Relaxed structures from a DFT study of MeOH adsorbed on hydroxylated bixbyite Y2O3(111), with 3.1 bridging OH per nm²

They can include metastable forms and reference structures, such as a clean host or a free molecule. Learned potentials proposed many of the starting structures, and made any amorphous part.

A slab (CH16O79Y48), relaxed in r2SCAN+rVV10 with the first 49 atoms held:
144
Lattice="14.9658 0 0 -7.4829 12.9608 0 0 0 28" pbc="T T F"
H -1.825 3.313 5.002
H 5.525 9.718 5.001
H -3.696 12.884 5
H 0.259 6.599 5.153
H -1.896 9.438 5.152
H 1.629 9.884 5.155
O -1.912 3.443 5.949
O 5.454 9.578 5.948
O -3.539 12.895 5.947
O 0.044 6.606 6.089
O -1.782 9.615 6.089
O 1.737 9.692 6.09
O 3.625 6.319 6.573
O -3.821 6.657 6.573
O 0.195 12.936 6.573
O 10.947 0.073 6.771
O 9.253 3.142 6.771
O 2.075 3.438 6.77
O 5.58 3.372 6.772
O 7.615 6.438 6.772
O 9.425 9.44 6.77
Y -1.958 5.545 7.085
Y 3.656 8.487 7.086
Y -1.699 11.879 7.085
Y 3.739 2.058 7.239
Y 7.326 2.067 7.162
Y 11.31 2.204 7.24
Y 9.509 5.306 7.162
Y 5.612 5.577 7.162
Y 7.397 8.688 7.24
Y 1.765 5.472 7.426
Y -0.001 8.637 7.362
Y -3.624 8.691 7.426
Y 1.857 11.748 7.427
Y 0.221 2.395 7.503
Y -5.519 11.567 7.505
Y 5.295 11.95 7.504
O 1.839 0.818 7.775
O 13.335 1.179 7.775
O 7.274 10.954 7.776
O 5.481 0.798 8.087
O 11.531 4.343 8.086
O -0.264 4.528 8.118
O 5.435 7.81 8.087
O 3.69 10.464 8.118
O -3.429 10.92 8.118
O -1.657 7.545 8.301
O 1.773 7.75 8.301
O -0.12 10.617 8.302
O 7.568 2.317 9.306
O 5.696 5.242 9.308
O 9.168 5.391 9.304
O 11.028 1.927 9.474
O 3.638 2.442 9.479
O 7.776 8.582 9.475
O 2.041 5.159 9.644
O -4.04 8.609 9.643
O 1.99 12.152 9.641
O 0.231 2.146 9.735
O -5.729 11.68 9.739
O 5.505 12.081 9.734
Y 2.102 0.942 10.111
Y 13.095 1.342 10.11
Y 7.253 10.663 10.113
Y 5.615 1.347 10.187
Y 10.993 4.191 10.187
Y 5.833 7.422 10.189
Y 0.003 4.321 10.324
Y -3.731 10.782 10.337
Y 3.732 10.801 10.324
Y 7.479 4.319 10.359
Y 9.133 1.221 10.475
Y 3.967 4.445 10.489
Y 1.869 7.298 10.539
Y 9.341 7.293 10.475
Y -2.108 7.68 10.534
Y 0.22 10.939 10.533
O -0.229 6.484 10.916
O 1.97 9.523 10.912
O -1.742 9.892 10.903
O 4.03 0.019 11.019
O 12.931 3.468 11.007
O 5.489 9.461 11.008
O 7.187 0.074 11.187
O 11.311 6.187 11.18
O 3.936 6.706 11.19
O 5.78 3.232 11.394
O 9.273 3.393 11.386
O 7.381 6.329 11.388
O 13.188 0.864 12.349
O 7.625 10.982 12.348
O 1.651 1.101 12.355
O 0.272 4.12 12.532
O 3.77 11.136 12.53
O 9.547 0.837 12.573
O 3.431 4.29 12.588
O 9.464 7.841 12.561
O -4.005 10.656 12.572
O 0.192 10.68 12.832
O 1.628 7.472 12.857
O -1.851 7.799 12.861
Y -1.759 3.155 13.214
Y -0.212 6.237 13.155
Y 2.167 9.669 13.153
Y 5.621 9.856 13.213
Y -1.934 9.971 13.178
Y -3.878 12.913 13.215
Y 7.483 12.954 13.288
Y 3.644 6.438 13.424
Y -3.761 6.566 13.427
Y 0.124 12.934 13.404
Y 9.362 3.059 13.538
Y 5.448 3.335 13.544
Y 7.634 6.575 13.539
Y 11.325 0.148 13.574
Y 1.949 3.087 13.576
Y 9.178 9.708 13.576
O 7.356 2.204 13.916
O -2.073 5.191 13.87
O 9.377 5.26 13.913
O 5.7 5.503 13.924
O 4.003 8.578 13.872
O -1.935 12.225 13.958
O 3.807 1.973 14.099
O 11.357 2.313 14.097
O 7.273 8.673 14.088
O -0.046 2.029 14.564
O 5.747 11.901 14.563
O -5.692 11.982 14.566
O 1.868 5.218 14.697
O -4.062 8.576 14.733
O 2.025 12.001 14.684
H -1.624 11.353 15.106
H -0.283 2.042 15.495
H 5.847 11.69 15.495
H -5.589 12.189 15.498
H 1.781 5.352 15.645
H -3.781 8.647 15.648
O -1.406 10.435 15.57
H 1.903 11.823 15.62
H -3.183 10.598 16.647
C -2.13 10.318 16.777
H -2.086 9.28 17.119
H -1.702 10.952 17.561

A slab (CH16O79Y48), relaxed in r2SCAN+rVV10 with the first 49 atoms held:
144
Lattice="14.9658 0 0 -7.4829 12.9608 0 0 0 28" pbc="T T F"
H -1.825 3.313 5.002
H 5.525 9.718 5.001
H -3.696 12.884 5
H 0.259 6.599 5.153
H -1.896 9.438 5.152
H 1.629 9.884 5.155
O -1.912 3.443 5.949
O 5.454 9.578 5.948
O -3.539 12.895 5.947
O 0.044 6.606 6.089
O -1.782 9.615 6.089
O 1.737 9.692 6.09
O 3.625 6.319 6.573
O -3.821 6.657 6.573
O 0.195 12.936 6.573
O 10.947 0.073 6.771
O 9.253 3.142 6.771
O 2.075 3.438 6.77
O 5.58 3.372 6.772
O 7.615 6.438 6.772
O 9.425 9.44 6.77
Y -1.958 5.545 7.085
Y 3.656 8.487 7.086
Y -1.699 11.879 7.085
Y 3.739 2.058 7.239
Y 7.326 2.067 7.162
Y 11.31 2.204 7.24
Y 9.509 5.306 7.162
Y 5.612 5.577 7.162
Y 7.397 8.688 7.24
Y 1.765 5.472 7.426
Y -0.001 8.637 7.362
Y -3.624 8.691 7.426
Y 1.857 11.748 7.427
Y 0.221 2.395 7.503
Y -5.519 11.567 7.505
Y 5.295 11.95 7.504
O 1.839 0.818 7.775
O 13.335 1.179 7.775
O 7.274 10.954 7.776
O 5.481 0.798 8.087
O 11.531 4.343 8.086
O -0.264 4.528 8.118
O 5.435 7.81 8.087
O 3.69 10.464 8.118
O -3.429 10.92 8.118
O -1.657 7.545 8.301
O 1.773 7.75 8.301
O -0.12 10.617 8.302
O 7.565 2.318 9.303
O 5.69 5.241 9.307
O 9.162 5.386 9.3
O 11.032 1.928 9.471
O 3.637 2.437 9.48
O 7.77 8.581 9.472
O 2.032 5.159 9.649
O -4.045 8.612 9.644
O 2.006 12.155 9.635
O 0.231 2.153 9.736
O -5.731 11.675 9.742
O 5.51 12.081 9.734
Y 2.1 0.941 10.114
Y 13.097 1.343 10.11
Y 7.254 10.66 10.11
Y 5.615 1.334 10.191
Y 10.991 4.189 10.182
Y 5.823 7.419 10.188
Y -0.004 4.327 10.33
Y -3.736 10.778 10.347
Y 3.741 10.803 10.322
Y 7.473 4.314 10.357
Y 9.136 1.225 10.469
Y 3.963 4.438 10.486
Y 1.862 7.292 10.54
Y 9.332 7.291 10.463
Y -2.124 7.701 10.546
Y 0.246 10.949 10.515
O -0.252 6.499 10.93
O 1.987 9.514 10.904
O -1.721 9.914 10.878
O 4.02 0.005 11.018
O 12.929 3.468 11.008
O 5.489 9.459 11.009
O 7.205 0.075 11.166
O 11.301 6.184 11.17
O 3.928 6.702 11.19
O 5.777 3.223 11.392
O 9.271 3.396 11.382
O 7.373 6.327 11.382
O 13.192 0.864 12.348
O 1.642 1.103 12.352
O 7.622 10.969 12.355
O 0.265 4.143 12.544
O 9.455 7.846 12.543
O 3.776 11.133 12.535
O 9.562 0.848 12.561
O 3.429 4.278 12.582
O -4.002 10.609 12.612
O 0.261 10.699 12.83
O 1.615 7.466 12.864
O -1.927 7.838 12.894
Y 2.192 9.649 13.139
Y -1.756 3.153 13.213
Y -0.254 6.265 13.157
Y 5.618 9.854 13.214
Y -1.847 10.083 13.15
Y -3.867 12.897 13.225
Y -7.48 12.953 13.289
Y 3.638 6.42 13.428
Y 11.174 6.537 13.408
Y 0.125 12.953 13.405
Y 9.365 3.054 13.533
Y 5.442 3.322 13.543
Y 7.618 6.566 13.53
Y 11.327 0.153 13.573
Y 1.947 3.085 13.577
Y 9.143 9.697 13.573
O -1.906 12.236 13.818
O 7.361 2.215 13.918
O -2.096 5.189 13.855
O 9.357 5.253 13.912
O 5.693 5.491 13.922
O 4.012 8.56 13.869
O 3.8 1.966 14.106
O 11.362 2.315 14.101
O 7.256 8.658 14.094
O -0.047 2.025 14.564
O 5.748 11.898 14.563
O -5.702 11.967 14.571
O 1.914 5.199 14.719
O 2.032 12.055 14.719
O -4.404 8.315 15.03
H -3.082 8.979 15.378
H -0.284 2.039 15.495
O -2.235 9.552 15.452
H 5.849 11.693 15.497
H -5.601 12.173 15.504
H 1.828 5.333 15.666
H 1.96 11.917 15.667
H 10.183 7.976 15.846
H -1.948 11.434 16.219
C -2.427 10.497 16.5
H -3.495 10.688 16.649
H -2.005 10.12 17.437

A slab (CH16O79Y48), relaxed in r2SCAN+rVV10 with the first 49 atoms held:
144
Lattice="14.9658 0 0 -7.4829 12.9608 0 0 0 28" pbc="T T F"
H -1.825 3.313 5.002
H 5.525 9.718 5.001
H -3.696 12.884 5
H 0.259 6.599 5.153
H -1.896 9.438 5.152
H 1.629 9.884 5.155
O -1.912 3.443 5.949
O 5.454 9.578 5.948
O -3.539 12.895 5.947
O 0.044 6.606 6.089
O -1.782 9.615 6.089
O 1.737 9.692 6.09
O 3.625 6.319 6.573
O -3.821 6.657 6.573
O 0.195 12.936 6.573
O 10.947 0.073 6.771
O 9.253 3.142 6.771
O 2.075 3.438 6.77
O 5.58 3.372 6.772
O 7.615 6.438 6.772
O 9.425 9.44 6.77
Y -1.958 5.545 7.085
Y 3.656 8.487 7.086
Y -1.699 11.879 7.085
Y 3.739 2.058 7.239
Y 7.326 2.067 7.162
Y 11.31 2.204 7.24
Y 9.509 5.306 7.162
Y 5.612 5.577 7.162
Y 7.397 8.688 7.24
Y 1.765 5.472 7.426
Y -0.001 8.637 7.362
Y -3.624 8.691 7.426
Y 1.857 11.748 7.427
Y 0.221 2.395 7.503
Y -5.519 11.567 7.505
Y 5.295 11.95 7.504
O 1.839 0.818 7.775
O 13.335 1.179 7.775
O 7.274 10.954 7.776
O 5.481 0.798 8.087
O 11.531 4.343 8.086
O -0.264 4.528 8.118
O 5.435 7.81 8.087
O 3.69 10.464 8.118
O -3.429 10.92 8.118
O -1.657 7.545 8.301
O 1.773 7.75 8.301
O -0.12 10.617 8.302
O 7.573 2.312 9.308
O 5.703 5.243 9.308
O 9.173 5.398 9.309
O 11.026 1.928 9.478
O 3.642 2.443 9.478
O 7.779 8.58 9.479
O 2.046 5.157 9.642
O -4.039 8.607 9.645
O 1.992 12.148 9.643
O 0.23 2.148 9.732
O -5.736 11.684 9.736
O 5.506 12.079 9.734
Y 2.102 0.946 10.115
Y 13.095 1.344 10.111
Y 7.254 10.662 10.114
Y 5.618 1.34 10.19
Y 10.993 4.189 10.189
Y 5.836 7.421 10.19
Y 0.006 4.321 10.323
Y -3.739 10.794 10.322
Y 3.733 10.801 10.321
Y 7.483 4.315 10.357
Y 9.132 1.213 10.492
Y 3.973 4.44 10.486
Y 1.875 7.293 10.535
Y 9.344 7.296 10.488
Y -2.103 7.685 10.536
Y 0.226 10.935 10.536
O -0.224 6.487 10.91
O 1.975 9.519 10.909
O -1.752 9.907 10.909
O 4.027 0.021 11.01
O 12.932 3.475 11.006
O 5.492 9.46 11.015
O 7.188 0.059 11.189
O 11.313 6.193 11.191
O 3.943 6.702 11.186
O 5.787 3.23 11.393
O 9.273 3.391 11.392
O 7.387 6.33 11.395
O 13.188 0.872 12.341
O 1.647 1.105 12.35
O 7.626 10.957 12.358
O 0.277 4.123 12.529
O -4.045 10.657 12.53
O 3.771 11.128 12.527
O 9.537 0.825 12.589
O 3.438 4.286 12.585
O 9.462 7.839 12.592
O 1.641 7.465 12.856
O -1.837 7.804 12.853
O 0.197 10.641 12.852
Y -0.205 6.238 13.147
Y 2.177 9.658 13.149
Y -1.97 10.015 13.148
Y -1.757 3.154 13.214
Y 5.607 9.892 13.213
Y -3.866 12.906 13.222
Y 7.476 12.953 13.296
Y 3.653 6.427 13.419
Y -3.734 6.576 13.424
Y 0.09 12.902 13.426
Y 9.358 3.043 13.542
Y 5.453 3.328 13.545
Y 7.652 6.556 13.542
Y 11.334 0.143 13.584
Y 1.952 3.079 13.572
Y 9.199 9.733 13.572
O 7.349 2.188 13.924
O -2.066 5.197 13.87
O 9.391 5.26 13.922
O 5.713 5.5 13.931
O 4.025 8.568 13.868
O -1.946 12.145 13.872
O 3.815 1.969 14.095
O 11.357 2.314 14.091
O 7.293 8.661 14.169
O 5.743 11.951 14.522
O -0.044 2.036 14.554
O -5.689 11.977 14.555
O 1.886 5.216 14.697
O -3.898 8.72 14.695
O 2.028 11.96 14.692
H 5.86 11.466 15.36
H -0.287 2.009 15.484
H 6.702 9.237 15.519
H -5.616 12.145 15.498
H 1.799 5.337 15.646
H -3.752 8.735 15.645
H 1.976 11.828 15.642
O 6.226 9.825 16.193
H 4.666 8.461 16.346
C 5.362 9.021 16.979
H 5.929 8.32 17.603
H 4.792 9.678 17.639
